Relaxed structures from a DFT study of gaseous BHEt; name: ethylhydridoboron

They can include metastable forms and fragments. An ion may have rearranged or come apart. Learned potentials proposed many of the starting structures.

The neutral form of BHEt (1 B, 2 C and 6 H atoms, doublet), relaxed in ωB97X-D3(BJ):
9
pbc="F F F"
B 0.38 1.457 -0.665
H 0.787 1.993 -1.656
C -0.401 -0.528 0.904
C 0.171 -0.058 -0.436
H -0.487 -1.617 0.945
H -1.394 -0.105 1.073
H 0.236 -0.208 1.732
H -0.448 -0.416 -1.274
H 1.156 -0.518 -0.623

The cation of BHEt (1 B, 2 C and 6 H atoms, charge +1, singlet), relaxed in ωB97X-D3(BJ):
9
pbc="F F F"
B 0.414 1.209 -0.873
H 0.532 2.344 -1.161
C -0.428 -0.452 0.865
C 0.266 -0.198 -0.514
H -0.479 -1.53 1.013
H -1.44 -0.048 0.874
H 0.147 -0.013 1.679
H -0.292 -0.674 -1.341
H 1.28 -0.637 -0.543

The anion of BHEt (1 B, 2 C and 6 H atoms, charge -1, singlet), relaxed in ωB97X-D3(BJ):
9
pbc="F F F"
B 0.339 1.582 -0.575
H 0.82 1.761 -1.704
C -0.4 -0.546 0.888
C 0.175 -0.002 -0.424
H -0.484 -1.644 0.902
H -1.393 -0.121 1.066
H 0.228 -0.236 1.729
H -0.453 -0.34 -1.272
H 1.168 -0.454 -0.61
